Relaxed structures: Fm-3m BaO(100) on F-43m BN(100)

4 cells of BaO(100) on 10 of BN(100), with [01-1] along [02-1]; the film is strained by +3.5% and +3.5% in the plane and −1.9% along its normal. The learned potential PET-MAD placed the film on the substrate, for up to three pairs of terminations. DFT then relaxed up to 6 Å on each side of the interface, with the rest of the substrate held and the rest of the film rigid, and the same atoms of each slab alone.

The strained slab of Fm-3m BaO(100) alone (28 Ba and 28 O atoms), relaxed in r2SCAN+rVV10:
56
Lattice="-2.5531 7.6592 0 -7.6592 -2.5531 0 0 0 30.24" pbc="T T F"
Ba -7.834 -0.218 7.058
Ba -4.005 1.06 7.059
Ba -9.11 3.612 7.058
Ba -5.281 4.889 7.059
O -5.566 -1.585 7.174
O -1.735 -0.307 7.173
O -6.842 2.245 7.173
O -3.013 3.521 7.174
O -7.896 -0.237 9.649
O -4.067 1.036 9.649
O -9.173 3.589 9.649
O -5.344 4.869 9.649
Ba -5.294 -1.501 9.709
Ba -1.465 -0.223 9.708
Ba -6.571 2.329 9.708
Ba -2.742 3.607 9.709
O -5.331 -1.51 12.42
Ba -7.884 -0.234 12.42
O -1.501 -0.234 12.42
Ba -4.054 1.043 12.42
O -6.607 2.319 12.42
Ba -9.16 3.596 12.42
O -2.778 3.596 12.42
Ba -5.331 4.872 12.42
Ba -5.331 -1.51 15.126
O -7.884 -0.234 15.126
Ba -1.501 -0.234 15.126
O -4.054 1.043 15.126
Ba -6.607 2.319 15.126
O -9.16 3.596 15.126
Ba -2.778 3.596 15.126
O -5.331 4.872 15.126
O -5.331 -1.51 17.832
Ba -7.884 -0.234 17.832
O -1.501 -0.234 17.832
Ba -4.054 1.043 17.832
O -6.607 2.319 17.832
Ba -9.16 3.596 17.832
O -2.778 3.596 17.832
Ba -5.331 4.872 17.832
Ba -5.328 -1.506 20.556
O -7.904 -0.235 20.613
Ba -1.498 -0.229 20.556
O -4.075 1.042 20.613
Ba -6.604 2.324 20.556
O -9.181 3.595 20.613
Ba -2.775 3.6 20.556
O -5.351 4.871 20.613
O -5.342 -1.529 23.1
O -1.513 -0.252 23.1
O -6.619 2.301 23.1
O -2.789 3.577 23.1
Ba -7.888 -0.237 23.21
Ba -4.059 1.04 23.21
Ba -9.165 3.593 23.21
Ba -5.335 4.869 23.21
